Relaxed structures: Fm-3m Ag(111) on C2221 Y3TaO7(110)

14 cells of Ag(111) on 2 of Y3TaO7(110), with [2-31] along [001]; the film is strained by −2.8% and −2.9% in the plane and +2.4% along its normal. The learned potential PET-MAD placed the film on the substrate, for up to three pairs of terminations. DFT then relaxed up to 6 Å on each side of the interface, with the rest of the substrate held and the rest of the film rigid, and the same atoms of each slab alone.

The interface (Ag70O84Ta12Y36), relaxed in r2SCAN+rVV10:
202
Lattice="0 7.4245 0 -12.8481 0 0 0 0 43.2" pbc="T T F"
O -9.116 2.911 6.862
O -2.692 2.911 6.862
O -6.574 3.998 8.036
O -0.15 3.998 8.036
O -6.636 7.154 8.022
O -0.212 7.154 8.022
O -9.013 5.577 8.131
O -2.589 5.577 8.131
O -10.273 0.383 8.301
O -3.849 0.383 8.301
Ta -8.492 3.655 8.334
Ta -2.068 3.655 8.334
Y -11.876 1.955 8.471
Y -5.452 1.955 8.471
Y -11.462 5.593 8.474
Y -5.038 5.593 8.474
Ta -8.443 7.366 8.659
Ta -2.019 7.366 8.659
O -7.814 1.823 9.005
O -1.39 1.823 9.005
O -10.462 3.604 9.083
O -4.038 3.604 9.083
O -8.305 3.871 10.537
O -1.881 3.871 10.537
O -8.434 7.16 10.503
O -2.01 7.16 10.503
O -11.773 1.746 10.6
O -5.349 1.746 10.6
O -11.733 5.653 10.656
O -5.309 5.653 10.656
Y -7.485 1.853 11.323
Y -1.061 1.853 11.323
Y -10.441 3.727 11.324
Y -4.017 3.727 11.324
Y -7.357 5.468 11.732
Y -0.933 5.468 11.732
Y -10.739 0 11.778
Y -4.315 0 11.778
O -9.542 1.867 12.349
O -3.118 1.867 12.349
O -9.446 5.568 12.403
O -3.022 5.568 12.403
O -6.532 0.188 12.607
O -0.108 0.188 12.607
O -6.658 3.405 12.704
O -0.234 3.405 12.704
O -10.857 7.236 14.101
O -4.433 7.236 14.101
O -6.94 5.568 14.187
O -0.516 5.568 14.187
O -10.906 4.02 14.252
O -4.482 4.02 14.252
Ta -12.794 0 14.602
Ta -6.37 0 14.602
Y -9.802 1.91 14.593
Y -3.378 1.91 14.593
Ta -12.786 3.712 14.589
Ta -6.362 3.712 14.589
Y -9.354 5.622 14.598
Y -2.93 5.622 14.598
O -8.249 0.308 14.939
O -1.825 0.308 14.939
O -12.216 1.856 15.004
O -5.792 1.856 15.004
O -8.299 3.524 15.09
O -1.875 3.524 15.09
O -12.498 7.117 16.488
O -6.074 7.117 16.488
O -12.624 3.9 16.584
O -6.2 3.9 16.584
O -9.71 1.856 16.788
O -3.286 1.856 16.788
O -9.627 5.568 16.847
O -3.203 5.568 16.847
Y -11.814 1.802 17.42
Y -5.39 1.802 17.42
Y -8.414 3.712 17.472
Y -1.99 3.712 17.472
Y -8.64 0 17.79
Y -2.216 0 17.79
Y -11.663 5.515 17.842
Y -5.239 5.515 17.842
O -7.426 1.856 18.414
O -1.002 1.856 18.414
O -7.343 5.568 18.473
O -0.919 5.568 18.473
O -10.853 0.188 18.678
O -4.429 0.188 18.678
O -10.979 3.405 18.774
O -4.555 3.405 18.774
O -8.772 3.965 20.219
O -2.349 3.964 20.227
O -8.755 7.227 20.166
O -2.334 7.227 20.177
O -11.247 5.567 20.265
O -4.821 5.566 20.266
Ta -10.685 0.001 20.654
Ta -4.265 0.002 20.654
Y -7.71 1.915 20.669
Y -1.283 1.915 20.673
Ta -10.639 3.707 20.661
Ta -4.218 3.705 20.658
Y -7.263 5.571 20.657
Y -0.836 5.572 20.66
O -10.132 1.844 21.046
O -6.167 0.267 21.137
O -3.708 1.844 21.051
O -12.566 3.491 21.13
O -6.143 3.489 21.123
O -12.585 0.267 21.15
O -10.313 7.118 22.521
O -3.935 7.121 22.533
O -10.4 3.881 22.668
O -3.998 3.879 22.674
O -7.602 5.432 22.832
O -1.203 5.443 22.825
O -1.29 2.042 22.856
O -7.707 2.053 22.852
Y -12.624 3.709 23.461
Y -6.202 3.696 23.463
Y -0.134 0.009 23.619
Y -9.7 1.642 23.57
Y -3.284 1.648 23.577
Y -6.535 7.414 23.607
Y -9.594 5.604 23.928
Y -3.183 5.599 23.918
O -11.761 1.778 24.234
O -5.352 1.758 24.241
O -11.787 5.658 24.378
O -5.358 5.654 24.465
O -8.543 0.03 24.609
O -2.149 0.031 24.621
Ag -11.199 2.661 26.611
Ag -1.127 3.227 26.628
Ag -5.67 1.64 26.651
Ag -8.439 2.175 26.692
Ag -3.813 3.732 26.698
Ag -6.626 4.271 26.739
Ag -12.094 5.338 26.65
Ag -4.8 6.371 26.728
Ag -10.281 0.025 26.844
Ag -2.912 1.078 26.781
Ag -9.35 4.735 26.848
Ag -1.992 5.843 26.825
Ag -7.562 6.921 26.785
Ag -0.172 0.591 26.894
Ag -12.405 3.728 29.046
Ag -5.976 0.026 29.09
Ag -4.151 2.136 29.12
Ag -6.89 2.665 29.118
Ag -5.058 4.785 29.126
Ag -3.235 6.907 29.137
Ag -8.722 0.556 29.159
Ag -11.477 1.093 29.175
Ag -1.401 1.619 29.183
Ag -9.659 3.175 29.176
Ag -2.31 4.256 29.177
Ag -7.808 5.327 29.178
Ag -10.572 5.839 29.158
Ag -0.463 6.369 29.159
Ag -1.696 0.003 31.539
Ag -4.449 0.534 31.539
Ag -7.203 1.064 31.539
Ag -9.956 1.594 31.539
Ag -12.709 2.125 31.539
Ag -2.614 2.655 31.539
Ag -5.367 3.185 31.539
Ag -8.12 3.716 31.539
Ag -10.873 4.246 31.539
Ag -0.779 4.776 31.539
Ag -3.532 5.307 31.539
Ag -6.285 5.837 31.539
Ag -9.038 6.367 31.539
Ag -11.791 6.897 31.539
Ag -10.26 0.009 33.944
Ag -0.165 0.539 33.944
Ag -2.918 1.069 33.944
Ag -5.671 1.6 33.944
Ag -8.425 2.13 33.944
Ag -11.178 2.66 33.944
Ag -1.083 3.191 33.944
Ag -3.836 3.721 33.944
Ag -6.589 4.251 33.944
Ag -9.342 4.782 33.944
Ag -12.095 5.312 33.944
Ag -2.001 5.842 33.944
Ag -4.754 6.373 33.944
Ag -7.507 6.903 33.944
Ag -5.977 0.006 36.364
Ag -8.73 0.537 36.364
Ag -11.483 1.067 36.364
Ag -1.388 1.597 36.364
Ag -4.142 2.128 36.364
Ag -6.895 2.658 36.364
Ag -9.648 3.188 36.364
Ag -12.401 3.719 36.364
Ag -2.306 4.249 36.364
Ag -5.059 4.779 36.364
Ag -7.812 5.31 36.364
Ag -10.566 5.84 36.364
Ag -0.471 6.37 36.364
Ag -3.224 6.901 36.364

The strained slab of Fm-3m Ag(111) alone (Ag70), relaxed in r2SCAN+rVV10:
70
Lattice="0 7.4245 0 -12.8481 0 0 0 0 23.04" pbc="T T F"
Ag -10.268 0.029 6.697
Ag -0.174 0.56 6.696
Ag -2.926 1.091 6.697
Ag -5.68 1.62 6.693
Ag -8.432 2.151 6.696
Ag -11.185 2.68 6.695
Ag -1.091 3.212 6.694
Ag -3.844 3.741 6.696
Ag -6.596 4.272 6.694
Ag -9.35 4.802 6.694
Ag -12.104 5.332 6.694
Ag -2.008 5.863 6.693
Ag -4.761 6.393 6.696
Ag -7.514 6.923 6.696
Ag -5.987 0.029 9.122
Ag -8.742 0.56 9.124
Ag -11.495 1.091 9.121
Ag -1.4 1.621 9.122
Ag -4.153 2.151 9.123
Ag -6.905 2.68 9.121
Ag -9.658 3.212 9.121
Ag -12.411 3.742 9.12
Ag -2.317 4.273 9.12
Ag -5.071 4.803 9.124
Ag -7.823 5.333 9.122
Ag -10.576 5.863 9.121
Ag -0.481 6.393 9.121
Ag -3.233 6.924 9.122
Ag -1.703 0.032 11.522
Ag -4.456 0.562 11.522
Ag -7.209 1.093 11.522
Ag -9.963 1.623 11.522
Ag -12.716 2.153 11.522
Ag -2.621 2.683 11.522
Ag -5.374 3.214 11.522
Ag -8.127 3.744 11.522
Ag -10.88 4.274 11.522
Ag -0.785 4.805 11.522
Ag -3.539 5.335 11.522
Ag -6.292 5.865 11.522
Ag -9.045 6.396 11.522
Ag -11.798 6.926 11.522
Ag -10.267 0.037 13.927
Ag -0.172 0.568 13.927
Ag -2.925 1.098 13.927
Ag -5.678 1.628 13.927
Ag -8.431 2.159 13.927
Ag -11.184 2.689 13.927
Ag -1.09 3.219 13.927
Ag -3.843 3.749 13.927
Ag -6.596 4.28 13.927
Ag -9.349 4.81 13.927
Ag -12.102 5.34 13.927
Ag -2.007 5.871 13.927
Ag -4.761 6.401 13.927
Ag -7.514 6.931 13.927
Ag -5.984 0.035 16.347
Ag -8.737 0.565 16.347
Ag -11.49 1.096 16.347
Ag -1.395 1.626 16.347
Ag -4.148 2.156 16.347
Ag -6.901 2.687 16.347
Ag -9.655 3.217 16.347
Ag -12.408 3.747 16.347
Ag -2.313 4.277 16.347
Ag -5.066 4.808 16.347
Ag -7.819 5.338 16.347
Ag -10.572 5.868 16.347
Ag -0.477 6.399 16.347
Ag -3.231 6.929 16.347

The interface (Ag70O84Ta12Y36), relaxed in r2SCAN+rVV10:
202
Lattice="0 7.4245 0 -12.8481 0 0 0 0 43.2" pbc="T T F"
O -10.548 3.737 7.082
O -4.124 3.737 7.082
O -7.382 1.874 7.23
O -0.958 1.874 7.23
O -7.415 5.501 7.438
O -0.991 5.501 7.438
Y -9.498 1.954 7.79
Y -3.074 1.954 7.79
Y -12.584 3.684 7.936
Y -6.16 3.684 7.936
Y -9.423 5.281 8.199
Y -2.999 5.281 8.199
Y -6.603 7.416 8.277
Y -0.179 7.416 8.277
O -11.543 1.722 8.85
O -5.119 1.722 8.85
O -11.442 5.785 8.819
O -5.018 5.785 8.819
O -8.778 0.171 9.057
O -2.354 0.171 9.057
O -8.801 3.376 9.213
O -2.377 3.376 9.213
O -6.569 3.981 10.595
O -0.145 3.981 10.595
O -6.606 7.205 10.592
O -0.182 7.205 10.592
O -9.032 5.548 10.667
O -2.607 5.548 10.667
Y -11.878 1.871 11.034
Y -5.454 1.871 11.034
Y -11.466 5.624 11.018
Y -5.042 5.624 11.018
Ta -8.446 3.713 11.086
Ta -2.022 3.713 11.086
Ta -8.531 7.417 11.061
Ta -2.107 7.417 11.061
O -10.393 0.242 11.507
O -3.969 0.242 11.507
O -7.907 1.852 11.472
O -1.483 1.852 11.472
O -10.393 3.516 11.555
O -3.97 3.516 11.555
O -8.177 7.117 12.945
O -1.753 7.117 12.945
O -8.303 3.9 13.041
O -1.879 3.9 13.041
O -11.813 1.856 13.246
O -5.388 1.856 13.246
O -11.73 5.568 13.305
O -5.306 5.568 13.305
Y -7.493 1.802 13.877
Y -1.069 1.802 13.877
Y -10.516 3.712 13.93
Y -4.092 3.712 13.93
Y -10.742 0 14.247
Y -4.318 0 14.247
Y -7.341 5.515 14.299
Y -0.917 5.515 14.299
O -9.528 1.856 14.872
O -3.105 1.856 14.872
O -9.446 5.568 14.931
O -3.022 5.568 14.931
O -6.532 0.188 15.135
O -0.108 0.188 15.135
O -6.658 3.405 15.231
O -0.234 3.405 15.231
O -10.857 7.236 16.629
O -4.433 7.236 16.629
O -6.94 5.568 16.715
O -0.516 5.568 16.715
O -10.906 4.02 16.78
O -4.482 4.02 16.78
Ta -12.794 0 17.13
Ta -6.37 0 17.13
Y -9.802 1.91 17.121
Y -3.378 1.91 17.121
Ta -12.786 3.712 17.117
Ta -6.362 3.712 17.117
Y -9.354 5.622 17.126
Y -2.93 5.622 17.126
O -8.249 0.308 17.467
O -1.825 0.308 17.467
O -12.216 1.856 17.532
O -5.792 1.856 17.532
O -8.299 3.524 17.618
O -1.875 3.524 17.618
O -12.498 7.117 19.015
O -6.074 7.117 19.015
O -12.624 3.9 19.112
O -6.2 3.9 19.112
O -9.7 1.828 19.305
O -3.286 1.831 19.302
O -9.6 5.574 19.369
O -3.188 5.584 19.359
Y -11.8 1.766 19.962
Y -5.382 1.77 19.961
Y -8.415 3.699 19.963
Y -1.99 3.709 19.952
Y -2.22 0.011 20.34
Y -8.645 0 20.38
Y -11.665 5.538 20.359
Y -5.241 5.549 20.368
O -7.416 1.914 21.048
O -0.988 1.935 21.023
O -7.356 5.49 21.107
O -0.942 5.476 21.081
O -10.812 0.148 21.167
O -4.409 0.153 21.166
O -10.721 3.435 21.187
O -4.296 3.466 21.175
O -11.34 5.53 22.643
O -2.251 7.323 22.578
O -4.9 5.544 22.699
O -8.683 7.304 22.664
Ta -10.713 3.664 23.034
Ta -4.283 3.665 23.026
Y -0.833 5.665 23.243
Ta -10.679 7.385 23.224
Ta -4.226 7.397 23.218
Y -7.72 1.892 23.306
Y -1.298 1.907 23.272
O -8.85 4.078 23.258
O -2.431 4.097 23.28
Y -7.24 5.642 23.275
O -12.552 0.332 23.507
O -10.18 1.854 23.539
O -3.729 1.867 23.482
O -6.1 0.322 23.589
O -6.112 3.433 23.562
O -12.547 3.454 23.57
O -10.205 6.53 24.782
O -3.533 6.7 24.772
Ag -5.486 3.161 26.438
Ag -12.82 4.218 26.447
Ag -6.401 0.52 26.473
Ag -10.981 2.13 26.54
Ag -8.219 2.652 26.535
Ag -2.719 3.674 26.463
Ag -10.054 4.734 26.486
Ag -1.783 6.327 26.536
Ag -9.096 0.033 26.6
Ag -3.635 1.069 26.59
Ag -0.892 1.578 26.569
Ag -7.309 5.286 26.598
Ag -4.597 5.766 26.591
Ag -11.935 6.89 26.554
Ag -10.69 0.502 28.932
Ag -7.929 1.032 28.948
Ag -5.188 1.561 28.911
Ag -12.517 2.626 28.949
Ag -9.764 3.165 28.927
Ag -4.257 4.206 28.913
Ag -1.509 4.738 28.917
Ag -11.603 5.27 28.906
Ag -8.858 5.804 28.944
Ag -6.091 6.345 28.944
Ag -3.339 6.863 28.938
Ag -0.591 7.389 28.94
Ag -2.424 2.092 28.955
Ag -7.005 3.682 28.964
Ag -2.116 0.489 31.328
Ag -12.211 1.019 31.328
Ag -9.457 1.55 31.328
Ag -6.704 2.08 31.328
Ag -3.951 2.61 31.328
Ag -1.198 3.141 31.328
Ag -11.293 3.671 31.328
Ag -8.54 4.201 31.328
Ag -5.787 4.732 31.328
Ag -3.034 5.262 31.328
Ag -0.28 5.792 31.328
Ag -10.375 6.322 31.328
Ag -7.622 6.853 31.328
Ag -4.869 7.383 31.328
Ag -6.4 0.494 33.733
Ag -3.647 1.025 33.733
Ag -0.894 1.555 33.733
Ag -10.989 2.085 33.733
Ag -8.236 2.616 33.733
Ag -5.482 3.146 33.733
Ag -2.729 3.676 33.733
Ag -12.824 4.207 33.733
Ag -10.071 4.737 33.733
Ag -7.318 5.267 33.733
Ag -4.565 5.798 33.733
Ag -1.812 6.328 33.733
Ag -11.906 6.858 33.733
Ag -9.153 7.389 33.733
Ag -10.683 0.492 36.153
Ag -7.93 1.022 36.153
Ag -5.177 1.553 36.153
Ag -2.424 2.083 36.153
Ag -12.518 2.613 36.153
Ag -9.765 3.144 36.153
Ag -7.012 3.674 36.153
Ag -4.259 4.204 36.153
Ag -1.506 4.735 36.153
Ag -11.601 5.265 36.153
Ag -8.848 5.795 36.153
Ag -6.095 6.326 36.153
Ag -3.341 6.856 36.153
Ag -0.588 7.386 36.153
